Relaxed structures from a DFT study of an O vacancy near the interface of Al2O3 on GaN(0001)

They can include metastable forms and reference structures, such as a clean host or a free molecule. Learned potentials proposed many of the starting structures, and made any amorphous part.

A periodic cell (Al52Ga75H4N75O78, charge +2), relaxed in r2SCAN:
284
Lattice="11.4785 0 0 -0.4415 11.47 0 -0.3313 -0.3754 23.6772" pbc="T T T"
N 7.895 5.547 0.012
N 9.162 10.844 0.041
N 3.429 0.926 0.054
N 8.719 2.455 0.126
N 2.532 4.029 0.072
N 10.952 4.786 0.081
N 4.793 6.31 0.054
N 3.937 9.379 0.108
N 0.828 10.135 0.125
N 0.33 1.71 0.183
N 1.689 7.079 0.21
N 10.069 7.838 0.235
N 6.968 8.598 0.243
N 6.527 0.183 0.409
Ga 2.139 2.224 0.743
Ga 7.373 3.77 0.697
Ga 4.332 4.511 0.711
Ga 8.357 0.678 0.821
Ga 5.162 1.524 0.774
Ga 10.471 3.022 0.774
Ga 1.219 5.26 0.786
Ga 9.608 6.024 0.8
Ga 6.57 6.764 0.783
Ga 3.499 7.584 0.761
Ga 0.355 8.367 0.832
Ga 2.59 10.642 0.796
Ga 10.914 11.358 0.759
Ga 8.74 9.119 0.867
Ga 5.64 9.828 0.925
N 5.186 1.469 2.722
N 2.109 2.215 2.692
N 10.499 2.986 2.713
N 7.401 3.745 2.671
N 4.315 4.512 2.674
N 1.226 5.275 2.721
N 9.621 6.029 2.738
N 6.537 6.792 2.726
N 3.445 7.573 2.708
N 2.561 10.629 2.733
N 10.936 11.385 2.708
N 8.312 0.682 2.755
N 0.359 8.338 2.754
N 8.741 9.105 2.786
N 5.639 9.852 2.825
Ga 6.524 0.197 3.387
Ga 3.43 0.95 3.379
Ga 0.344 1.704 3.362
Ga 8.728 2.481 3.367
Ga 5.642 3.249 3.354
Ga 2.554 3.997 3.356
Ga 10.946 4.76 3.39
Ga 7.853 5.51 3.37
Ga 4.763 6.288 3.355
Ga 1.681 7.052 3.38
Ga 10.068 7.813 3.395
Ga 6.976 8.572 3.417
Ga 3.863 9.347 3.413
Ga 0.79 10.127 3.389
Ga 9.187 10.888 3.423
N 6.519 0.184 5.329
N 3.42 0.939 5.325
N 0.342 1.694 5.316
N 8.733 2.467 5.322
N 5.641 3.236 5.303
N 2.541 3.991 5.312
N 10.942 4.751 5.336
N 7.852 5.518 5.314
N 4.755 6.294 5.304
N 1.664 7.045 5.325
N 10.063 7.809 5.337
N 3.861 9.351 5.347
N 0.78 10.109 5.334
N 6.971 8.588 5.354
N 9.18 10.88 5.358
Ga 4.312 4.505 5.939
Ga 11.388 -0.085 5.996
Ga 8.284 0.681 5.981
Ga 5.188 1.452 5.96
Ga 2.099 2.21 5.979
Ga 10.502 2.966 5.979
Ga 7.406 3.739 5.963
Ga 1.223 5.266 5.988
Ga 9.614 6.026 5.974
Ga 6.528 6.794 5.954
Ga 3.424 7.561 5.965
Ga 0.346 8.321 5.987
Ga 8.748 9.088 5.989
Ga 5.634 9.87 5.976
Ga 2.537 10.627 5.988
N -0.086 -0.104 7.947
N 8.277 0.662 7.934
N 5.172 1.448 7.907
N 2.09 2.202 7.942
N 10.507 2.954 7.94
N 7.405 3.733 7.913
N 4.308 4.506 7.88
N 9.606 6.017 7.923
N 6.533 6.804 7.895
N 3.41 7.562 7.905
N 0.342 8.305 7.941
N 8.761 9.082 7.933
N 5.621 9.877 7.928
N 2.526 10.62 7.935
N 1.209 5.26 7.958
Ga 8.73 2.445 8.546
Ga 5.625 3.228 8.52
Ga 2.561 3.987 8.548
Ga 4.758 6.3 8.492
Ga 6.972 8.605 8.517
Ga 6.494 0.201 8.587
Ga 3.42 0.926 8.576
Ga 0.334 1.664 8.609
Ga 10.905 4.748 8.59
Ga 7.841 5.524 8.558
Ga 1.666 7.049 8.596
Ga 10.064 7.783 8.596
Ga 3.849 9.342 8.555
Ga 0.779 10.075 8.61
Ga 9.182 10.872 8.582
N 4.764 6.322 10.406
N 6.981 8.641 10.448
N 3.39 0.914 10.541
N 8.731 2.438 10.488
N 5.618 3.242 10.46
N 2.586 3.985 10.514
N 7.816 5.521 10.523
N 3.829 9.334 10.501
N 9.193 10.875 10.53
N 6.448 0.247 10.56
N 0.322 1.624 10.601
N 10.876 4.741 10.578
N 1.675 7.018 10.586
N 10.063 7.747 10.555
N 0.785 10.011 10.573
Ga 7.393 3.712 11.037
Ga 5.619 9.884 11.046
Ga 2.097 2.206 11.129
Ga 10.469 2.923 11.124
Ga 4.369 4.57 11.075
Ga 1.213 5.215 11.057
Ga 6.496 6.841 11.057
Ga 3.466 7.543 11.148
Ga 8.756 9.095 11.092
Ga 8.264 0.657 11.191
Ga 5.093 1.539 11.211
Ga 2.523 10.592 11.186
Ga 9.528 6.017 11.291
Ga 0.327 8.236 11.272
Ga -0.531 11.263 11.273
H 8.321 0.612 12.728
O 6.551 7.297 12.833
O 7.343 3.356 12.875
O 4.836 4.838 12.881
O 1.123 5.033 12.926
O 9.028 8.943 12.928
O 5.322 9.838 12.856
O 4.614 2.127 13.019
O 1.841 2.412 12.971
O 3.765 7.332 12.97
O 10.434 3.015 13.079
O -0.262 10.698 13.07
O 2.564 10.83 13.08
O 9.044 6.133 13.165
O 0.214 7.878 13.21
Al 5.663 3.425 13.699
Al 0.592 3.487 13.746
Al 8.091 7.646 13.663
Al 5.237 8.208 13.785
Al 8.783 2.917 13.863
Al 4.18 10.733 13.883
Al 0.857 6.413 14.002
Al 10.528 9.22 14.043
Al 3.93 5.884 14.086
Al 3.042 2.427 14.295
Al 1.12 11.191 14.253
O 8.66 1.364 14.765
O 5.545 0.41 14.86
O 4.073 3.872 14.942
O 6.891 8.553 14.855
O 4.167 9.285 14.899
O -0.286 5.47 15.015
Al 9.339 5.779 14.951
O 2.324 6.212 15.021
O 0.389 0.858 15.055
O 5.042 6.783 15.121
O 3.042 0.837 15.167
O 6.577 2.976 15.221
O 8.995 4.031 15.173
O 9.536 7.666 15.168
O 9.411 10.24 15.182
Al 10.143 0.484 15.334
O 1.408 3.171 15.312
O 0.68 9.749 15.282
Al 7.016 1.126 15.517
O 7.502 5.918 15.69
Al 7.932 9.574 15.884
Al 6.436 7.28 16.177
Al 4.5 0.851 16.328
Al 7.474 4.183 16.258
Al 0.662 1.974 16.535
Al 3.915 9.031 16.546
O 7.229 11.026 16.5
Al 4.412 3.988 16.68
Al -0.221 5.03 16.736
Al 2.288 6.431 16.805
O 10.388 1.302 16.858
O 2.363 8.219 16.885
Al 0.859 9.284 16.95
O 9.675 5.825 17.011
O 6.139 1.344 17.114
Al 9.474 7.625 17.093
O 7.823 8.269 17.118
O 3.876 2.382 17.189
O 3.901 10.709 17.205
O 5.98 4.483 17.38
O 5.103 7.985 17.445
O -0.088 3.451 17.475
O 3.377 5.201 17.495
O 10.671 8.907 17.495
O 0.757 6.15 17.651
O 8.49 3.71 17.753
Al 7.154 0.28 18.02
Al 9.61 2.367 17.991
O 1.557 1.441 18.096
O 1.624 9.987 18.502
O 8.507 1.084 18.72
Al 8.981 5.245 18.656
Al 3.242 2.297 18.828
O 9.511 7.186 19.008
Al 4.456 7.548 19.036
Al 3.947 10.767 18.955
Al 5.993 4.541 19.175
Al 1.52 0.065 19.258
Al 0.314 3.4 19.35
O 2.151 3.681 19.314
O 2.719 6.969 19.275
Al 10.247 9.24 19.281
O -0.58 10.967 19.328
O 5.667 11.12 19.3
O 10.603 4.827 19.42
Al 3.157 5.206 19.383
O 10.589 2.109 19.495
O 3.391 0.628 19.579
O 4.92 5.934 19.585
Al -0.403 6.547 19.586
Al 1.977 8.556 19.631
O 3.827 9.131 19.631
Al 9.859 0.422 19.691
O 4.846 3.222 19.68
O 7.574 5.15 19.752
O 0.255 8.163 19.755
O 8.762 10.106 19.887
Al 6.311 -0.137 21.014
O 1.603 -0.147 21.216
O 0.545 3.618 21.27
O 3.1 5.123 21.268
O 9.293 0.681 21.413
O 6.62 1.61 21.415
O 10.696 6.236 21.429
O 2.03 8.851 21.434
O 4.983 7.735 21.538
O 3.416 2.315 21.591
Al 5.207 2.891 21.601
O 8.883 3.787 21.583
O 5.885 4.629 21.585
O 7.949 7.114 21.642
O 10.271 9.175 21.638
O 4.2 10.877 21.597
Al 7.619 5.185 21.674
O 6.877 9.988 21.666
Al 8.724 10.377 21.748
Al 3.164 0.552 21.82
Al 4.597 5.897 21.847
Al 2.229 3.669 21.874
Al 10.574 4.461 21.871
Al 3.729 9.103 21.909
Al 8.35 2.083 21.953
Al 0.546 9.762 21.952
Al 9.678 7.509 22.087
Al 6.638 8.254 22.091
H -0.018 1.333 22.838
H 1.334 6.718 22.867
H 6.146 -0.321 23.093
N 5.291 2.86 23.638

A periodic cell (Al52Ga75H4N75O78, charge +1, net moment 1 μB), relaxed in r2SCAN:
284
Lattice="11.4785 0 0 -0.4415 11.47 0 -0.3313 -0.3754 23.6772" pbc="T T T"
N 7.877 5.515 0.022
N 0.816 10.091 0.024
N 8.75 2.463 0.095
N 2.543 4.019 0.078
N 10.965 4.79 0.118
N 4.78 6.305 0.098
N 3.953 9.361 0.142
N 6.551 0.18 0.231
N 0.351 1.698 0.177
N 1.698 7.068 0.238
N 9.163 10.888 0.218
N 10.047 7.842 0.258
N 6.971 8.549 0.272
Ga 5.179 1.497 0.665
Ga 2.171 2.2 0.698
Ga 7.377 3.745 0.665
Ga 4.332 4.495 0.723
Ga 2.569 10.626 0.722
Ga 8.324 0.724 0.827
Ga 10.483 3.01 0.761
Ga 1.235 5.25 0.797
Ga 9.593 6.018 0.796
Ga 6.567 6.737 0.802
Ga 3.497 7.583 0.794
Ga 0.348 8.362 0.814
Ga 10.96 11.342 0.756
Ga 8.724 9.114 0.9
Ga 5.678 9.857 0.862
N 5.196 1.454 2.658
N 2.122 2.208 2.667
N 10.508 2.979 2.715
N 7.406 3.738 2.666
N 4.318 4.508 2.69
N 1.234 5.271 2.737
N 9.619 6.025 2.747
N 3.448 7.571 2.735
N 2.554 10.624 2.69
N 10.958 11.38 2.715
N 8.299 0.696 2.765
N 6.535 6.784 2.75
N 0.359 8.336 2.752
N 8.738 9.101 2.819
N 5.651 9.868 2.786
Ga 3.443 0.94 3.332
Ga 0.359 1.7 3.345
Ga 5.647 3.228 3.323
Ga 2.559 3.985 3.347
Ga 6.519 0.201 3.371
Ga 8.732 2.487 3.363
Ga 10.947 4.756 3.38
Ga 7.851 5.5 3.368
Ga 4.764 6.281 3.364
Ga 1.68 7.053 3.38
Ga 10.069 7.809 3.393
Ga 6.966 8.576 3.407
Ga 3.873 9.362 3.377
Ga 0.801 10.121 3.382
Ga 9.19 10.897 3.401
N 6.519 0.188 5.324
N 3.427 0.938 5.298
N 0.347 1.695 5.311
N 8.737 2.472 5.328
N 5.643 3.229 5.291
N 2.542 3.988 5.312
N 10.941 4.754 5.337
N 7.85 5.519 5.32
N 4.756 6.295 5.317
N 1.664 7.048 5.332
N 10.062 7.811 5.345
N 3.867 9.361 5.329
N 0.785 10.11 5.335
N 6.965 8.594 5.354
N 9.182 10.888 5.352
Ga 5.187 1.452 5.949
Ga 4.315 4.502 5.926
Ga 11.39 -0.082 5.986
Ga 8.285 0.685 5.971
Ga 2.105 2.203 5.961
Ga 10.507 2.966 5.97
Ga 7.404 3.74 5.954
Ga 1.224 5.266 5.976
Ga 9.611 6.027 5.969
Ga 6.531 6.8 5.951
Ga 3.427 7.572 5.951
Ga 0.345 8.326 5.982
Ga 8.745 9.096 5.977
Ga 5.634 9.877 5.968
Ga 2.543 10.633 5.972
N -0.086 -0.098 7.947
N 8.278 0.671 7.935
N 5.17 1.451 7.906
N 2.091 2.199 7.931
N 10.509 2.957 7.938
N 7.403 3.743 7.913
N 4.309 4.513 7.876
N 9.599 6.024 7.926
N 6.536 6.818 7.901
N 3.414 7.579 7.901
N 0.338 8.314 7.943
N 8.755 9.093 7.934
N 5.625 9.889 7.928
N 2.527 10.63 7.929
N 1.207 5.265 7.955
Ga 8.729 2.457 8.539
Ga 5.625 3.232 8.511
Ga 2.559 3.983 8.526
Ga 4.759 6.311 8.479
Ga 6.97 8.619 8.526
Ga 3.854 9.362 8.549
Ga 6.498 0.209 8.588
Ga 3.418 0.933 8.581
Ga 0.338 1.669 8.607
Ga 10.898 4.752 8.575
Ga 7.834 5.532 8.562
Ga 1.668 7.059 8.575
Ga 10.056 7.792 8.589
Ga 0.782 10.084 8.605
Ga 9.182 10.88 8.582
N 4.763 6.339 10.4
N 8.727 2.46 10.484
N 5.613 3.25 10.453
N 2.582 3.982 10.491
N 7.799 5.535 10.54
N 6.974 8.664 10.468
N 3.839 9.368 10.498
N 9.195 10.886 10.539
N 6.46 0.263 10.57
N 3.386 0.926 10.551
N 0.325 1.633 10.607
N 10.862 4.748 10.565
N 1.679 7.032 10.569
N 10.052 7.757 10.554
N 0.788 10.021 10.576
Ga 7.379 3.719 11.047
Ga 4.355 4.577 11.031
Ga 1.211 5.219 11.006
Ga 10.468 2.929 11.125
Ga 6.486 6.867 11.078
Ga 3.469 7.579 11.113
Ga 8.755 9.109 11.108
Ga 5.616 9.913 11.083
Ga 8.274 0.681 11.188
Ga 5.097 1.545 11.22
Ga 2.096 2.217 11.163
Ga 2.524 10.607 11.201
Ga 9.522 6.024 11.283
Ga 0.323 8.241 11.252
Ga -0.525 11.273 11.281
H 8.383 0.696 12.729
O 1.113 5.023 12.848
O 7.3 3.34 12.889
O 4.794 4.854 12.852
O 3.82 7.447 12.93
O 6.544 7.359 12.861
O 5.314 9.92 12.906
O 4.643 2.085 13.021
O 1.82 2.432 13.002
O 9.032 8.954 12.953
O 10.405 2.977 13.086
O -0.261 10.703 13.081
O 2.558 10.816 13.098
O 9.027 6.139 13.173
O 0.181 7.857 13.18
Al 5.582 3.451 13.702
Al 8.101 7.647 13.672
Al 0.543 3.554 13.777
Al 5.234 8.302 13.819
Al 8.755 2.889 13.852
Al 0.8 6.376 13.936
Al 3.935 5.974 13.969
Al 4.149 10.799 13.963
Al 10.558 9.219 14.055
Al 1.123 11.157 14.278
Al 2.965 2.419 14.385
O 8.573 1.338 14.838
O -0.323 5.246 14.835
O 2.348 6.222 14.812
O 4.051 3.825 14.948
Al 9.318 5.727 14.949
O 6.959 8.521 14.943
O 5.559 0.425 14.963
O 4.243 9.362 15.021
O 0.41 0.811 15.119
O 5.006 6.792 15.104
O 3.075 0.778 15.191
O 6.505 3.097 15.242
O 8.925 3.992 15.173
O 9.58 7.678 15.197
O 0.705 9.664 15.241
O 9.413 10.283 15.201
O 1.41 3.144 15.322
Al 10.147 0.522 15.361
Al 6.904 1.378 15.475
O 7.515 5.931 15.664
Al 8.069 9.469 15.947
Al 6.399 7.207 16.135
Al 7.459 4.236 16.324
Al 4.484 0.809 16.468
Al 0.673 1.977 16.59
Al -0.157 5.028 16.625
Al 2.365 6.5 16.558
Al 4.355 4.026 16.7
Al 4.06 9.15 16.724
O 10.359 1.422 16.832
O 9.711 5.763 16.942
O 2.564 8.22 16.887
Al 0.979 9.163 16.903
O 0.693 6.476 16.977
O 6.25 1.353 17.121
Al 9.72 7.538 17.118
O 7.289 10.549 17.061
O 3.918 2.387 17.227
O 8.002 8.181 17.28
O 5.93 4.582 17.385
O 3.24 5.246 17.44
O 5.375 8.072 17.424
O 0.001 3.52 17.488
O 10.777 8.918 17.458
O 3.963 10.767 17.451
O 8.502 3.781 17.786
Al 9.6 2.44 18.02
O 1.572 1.387 18.065
Al 7.148 0.353 18.158
O 1.559 9.878 18.483
Al 7.258 9.372 18.575
O 8.523 1.176 18.744
Al 9.091 5.315 18.709
Al 3.325 2.325 18.91
O 9.753 7.15 18.988
Al 1.559 0.003 19.209
Al 5.911 4.652 19.224
Al 5.115 7.731 19.223
Al 10.327 9.333 19.163
O 5.946 10.624 19.198
O 2.154 3.668 19.319
O -0.617 11.044 19.32
Al 0.338 3.451 19.388
O 10.744 4.927 19.435
Al 2.954 5.313 19.376
O 3.757 8.843 19.423
O 8.694 9.979 19.38
Al 4.162 10.675 19.395
O 10.594 2.179 19.499
O 4.687 6.044 19.458
O 1.714 6.641 19.471
O 3.437 0.629 19.579
O 4.811 3.288 19.639
Al 1.96 8.455 19.648
Al 9.857 0.489 19.696
O 7.556 5.25 19.688
Al -0.151 6.636 19.815
O 0.15 8.481 20.079
O 1.611 -0.268 21.125
O 6.738 2.09 21.299
O 0.564 3.634 21.307
O 3.083 5.14 21.287
O 4.005 10.671 21.318
O 9.31 0.623 21.397
O 5.84 4.762 21.486
O 10.762 6.309 21.538
O 5.006 7.702 21.528
O 2.091 8.669 21.462
O 3.428 2.303 21.556
Al 5.25 2.936 21.55
O 8.968 3.864 21.562
O 7.159 9.721 21.644
Al 3.183 0.482 21.681
Al 7.622 5.153 21.654
O 7.978 6.977 21.666
O 10.049 9.274 21.703
Al 0.499 9.603 21.77
Al 8.347 2.122 21.883
Al 2.259 3.655 21.875
Al 10.618 4.512 21.916
Al 4.539 5.919 21.908
Al 3.729 9.047 21.967
Al 8.667 10.427 22.032
Al 9.624 7.552 22.103
Al 6.706 8.168 22.103
H -0.008 1.306 22.833
H 6.271 -0.269 22.888
H 1.364 6.715 22.895
N 3.109 0.52 23.647
N 5.281 2.883 23.634

A periodic cell (Al52Ga75H4N75O78), relaxed in r2SCAN:
284
Lattice="11.4785 0 0 -0.4415 11.47 0 -0.3313 -0.3754 23.6772" pbc="T T T"
N 2.521 4.026 0.038
N 0.785 10.104 0.031
N 8.731 2.483 0.103
N 10.931 4.807 0.104
N 4.775 6.281 0.132
N 3.933 9.368 0.07
N 6.537 0.192 0.225
N 0.325 1.71 0.178
N 7.854 5.512 0.22
N 1.682 7.076 0.232
N 9.143 10.901 0.242
N 10.034 7.843 0.299
N 6.981 8.565 0.288
Ga 5.148 1.501 0.658
Ga 2.151 2.217 0.685
Ga 7.333 3.708 0.744
Ga 4.304 4.488 0.723
Ga 2.569 10.618 0.681
Ga 8.298 0.738 0.835
Ga 10.47 3.025 0.766
Ga 1.225 5.256 0.772
Ga 3.49 7.606 0.757
Ga 0.349 8.375 0.823
Ga 5.629 9.861 0.826
Ga 10.959 11.354 0.774
Ga 9.614 6.031 0.874
Ga 6.514 6.77 0.875
Ga 8.716 9.121 0.933
N 5.182 1.456 2.655
N 2.107 2.214 2.66
N 10.496 2.984 2.717
N 7.391 3.728 2.712
N 4.303 4.503 2.697
N 1.224 5.271 2.721
N 3.439 7.574 2.717
N 2.546 10.623 2.67
N 10.948 11.386 2.723
N 8.288 0.699 2.767
N 9.618 6.028 2.798
N 6.521 6.795 2.796
N 0.352 8.338 2.76
N 8.733 9.106 2.841
N 5.639 9.87 2.764
Ga 3.427 0.937 3.319
Ga 0.353 1.705 3.349
Ga 5.622 3.222 3.343
Ga 2.546 3.985 3.348
Ga 6.503 0.199 3.365
Ga 8.729 2.483 3.385
Ga 10.952 4.752 3.4
Ga 7.84 5.501 3.392
Ga 4.739 6.281 3.371
Ga 1.678 7.053 3.372
Ga 10.069 7.819 3.419
Ga 6.952 8.593 3.421
Ga 3.861 9.363 3.364
Ga 0.801 10.124 3.379
Ga 9.183 10.904 3.411
N 6.516 0.186 5.315
N 3.421 0.934 5.287
N 0.345 1.693 5.309
N 8.739 2.468 5.336
N 5.636 3.225 5.3
N 2.538 3.984 5.31
N 10.944 4.746 5.347
N 7.848 5.514 5.334
N 4.75 6.29 5.319
N 1.663 7.042 5.326
N 3.863 9.355 5.317
N 0.782 10.107 5.329
N 10.063 7.809 5.359
N 6.964 8.594 5.359
N 9.182 10.887 5.354
Ga 5.179 1.444 5.948
Ga 4.309 4.498 5.932
Ga 11.393 -0.085 5.99
Ga 8.283 0.68 5.975
Ga 2.103 2.198 5.965
Ga 10.509 2.959 5.984
Ga 7.401 3.733 5.963
Ga 1.227 5.261 5.986
Ga 9.613 6.021 5.977
Ga 6.525 6.798 5.956
Ga 3.426 7.569 5.954
Ga 0.35 8.323 5.986
Ga 8.744 9.096 5.985
Ga 5.628 9.874 5.963
Ga 2.541 10.628 5.967
N -0.076 -0.105 7.945
N 8.286 0.662 7.926
N 5.17 1.441 7.896
N 2.093 2.191 7.929
N 10.516 2.944 7.941
N 7.409 3.729 7.911
N 4.312 4.503 7.873
N 9.608 6.011 7.923
N 6.539 6.81 7.899
N 3.423 7.568 7.9
N 0.349 8.306 7.939
N 8.763 9.086 7.932
N 5.627 9.88 7.909
N 2.529 10.619 7.916
N 1.216 5.253 7.955
Ga 8.736 2.444 8.55
Ga 5.63 3.221 8.512
Ga 2.569 3.969 8.538
Ga 4.766 6.294 8.488
Ga 6.973 8.615 8.521
Ga 3.86 9.358 8.542
Ga 6.504 0.197 8.571
Ga 3.419 0.918 8.58
Ga 0.343 1.659 8.625
Ga 10.906 4.738 8.584
Ga 7.84 5.521 8.559
Ga 1.677 7.047 8.577
Ga 10.066 7.781 8.584
Ga 0.788 10.076 8.616
Ga 9.194 10.875 8.586
N 5.627 3.234 10.441
N 4.78 6.309 10.409
N 6.476 0.243 10.523
N 3.392 0.903 10.535
N 8.741 2.441 10.485
N 2.601 3.961 10.497
N 7.814 5.521 10.519
N 10.069 7.74 10.535
N 6.984 8.663 10.452
N 3.853 9.364 10.479
N 9.217 10.881 10.532
N 0.334 1.62 10.615
N 10.88 4.728 10.56
N 1.7 7.013 10.557
N 0.798 10.006 10.58
Ga 7.393 3.707 11.049
Ga 1.229 5.201 11.009
Ga 4.376 4.545 11.065
Ga 6.511 6.859 11.065
Ga 3.49 7.578 11.085
Ga 8.774 9.101 11.086
Ga 5.624 9.913 11.083
Ga 8.276 0.66 11.188
Ga 5.124 1.507 11.185
Ga 2.112 2.193 11.172
Ga 10.474 2.914 11.158
Ga 0.34 8.22 11.249
Ga 2.536 10.589 11.219
Ga 9.54 6.005 11.268
Ga -0.509 11.259 11.311
H 8.307 0.604 12.722
O 1.136 5.003 12.843
O 6.6 7.372 12.826
O 7.322 3.344 12.869
O 4.796 4.775 12.902
O 3.889 7.506 12.885
O 9.094 8.955 12.911
O 5.316 9.98 12.899
O 4.71 1.959 12.962
O 1.824 2.394 13.005
O 10.405 2.989 13.098
O 9.051 6.106 13.13
O 0.24 7.827 13.144
O -0.237 10.705 13.111
O 2.562 10.771 13.099
Al 8.166 7.657 13.641
Al 5.614 3.299 13.739
Al 0.548 3.552 13.79
Al 5.31 8.371 13.813
Al 8.724 2.879 13.912
Al 4.047 6.059 13.897
Al 0.867 6.366 13.937
Al 4.144 10.847 14.006
Al 10.588 9.185 14.07
Al 1.147 11.086 14.335
Al 2.929 2.307 14.41
O 8.68 1.298 14.764
O -0.254 5.222 14.838
O 2.461 6.189 14.76
O 6.997 8.607 14.83
Al 9.366 5.71 14.906
O 5.564 0.45 15.012
O 4.125 3.555 14.951
O 5.111 6.834 15.036
O 4.313 9.383 15.049
O 9.681 7.625 15.063
O 3.104 0.661 15.183
O 6.695 2.936 15.19
O 8.993 3.995 15.215
O 0.741 9.548 15.219
O 9.461 10.251 15.222
O 0.465 0.722 15.264
O 1.435 3.083 15.316
Al 10.181 0.509 15.411
Al 7.049 1.146 15.602
O 7.56 5.921 15.623
Al 7.97 9.644 15.92
Al 6.536 7.289 16.074
Al 7.438 4.209 16.266
Al 4.539 0.799 16.524
Al 2.477 6.529 16.499
Al 0.67 2.025 16.641
Al -0.1 5.163 16.64
O 7.264 11.073 16.58
Al 4.242 3.917 16.665
O 10.341 1.589 16.811
O 0.761 6.664 16.801
Al 4.191 9.104 16.766
O 9.765 5.874 16.929
Al 9.67 7.667 16.947
O 2.686 8.213 16.916
Al 1.009 9.012 16.885
O 8.014 8.272 17.049
O 6.172 1.429 17.217
O 5.835 4.445 17.221
O 3.794 2.323 17.267
O 3.186 5.195 17.406
O 5.445 7.938 17.378
O 10.772 8.954 17.415
O 0.129 3.668 17.504
O 4.06 10.723 17.511
O 8.444 3.891 17.846
Al 9.505 2.505 18.043
Al 7.145 0.335 18.11
O 1.512 1.445 18.164
O 1.546 9.852 18.439
Al 8.998 5.533 18.597
O 8.5 1.196 18.731
Al 3.244 2.309 18.951
Al 5.827 4.652 19.003
O 9.707 7.295 18.988
Al 5.933 7.352 19.041
O 7.22 5.845 19.055
Al 10.256 9.328 19.098
Al 1.539 -0.033 19.192
O 5.949 10.808 19.328
O -0.646 11.056 19.28
Al 0.299 3.541 19.369
O 2.153 3.718 19.407
O 10.633 5.019 19.433
Al 2.959 5.39 19.367
O 4.694 6.044 19.407
O 1.65 6.663 19.439
O 8.657 10.111 19.427
Al 4.14 10.666 19.435
O 10.538 2.263 19.492
O 3.392 0.605 19.597
O 4.831 3.293 19.634
Al 9.85 0.523 19.675
Al 1.969 8.482 19.664
O 3.716 8.932 19.709
Al -0.207 6.714 19.818
Al 7.056 9.49 19.799
O 0.11 8.547 20.077
O 1.584 -0.285 21.129
O 6.722 2.069 21.318
O 0.512 3.692 21.294
O 3.097 5.18 21.292
O 9.302 0.65 21.408
O 4.034 10.748 21.413
O 3.416 2.32 21.531
Al 5.246 2.949 21.488
O 5.918 4.786 21.51
O 2.001 8.614 21.524
O 8.868 3.949 21.564
O 10.762 6.354 21.555
O 7.223 9.655 21.607
Al 3.164 0.487 21.679
O 7.971 6.883 21.74
O 4.987 7.645 21.711
Al 2.24 3.686 21.804
Al 3.709 9.017 21.771
O 10.01 9.255 21.752
Al 0.478 9.585 21.761
Al 8.318 2.137 21.892
Al 10.574 4.566 21.888
Al 4.554 5.917 21.928
Al 7.579 5.13 22.048
Al 9.613 7.543 22.15
Al 6.659 8.078 22.129
Al 8.73 10.466 22.081
H -0.028 1.315 22.834
H 6.197 -0.218 22.88
H 1.348 6.751 22.89
N 3.077 0.54 23.65
N 5.267 2.886 23.641
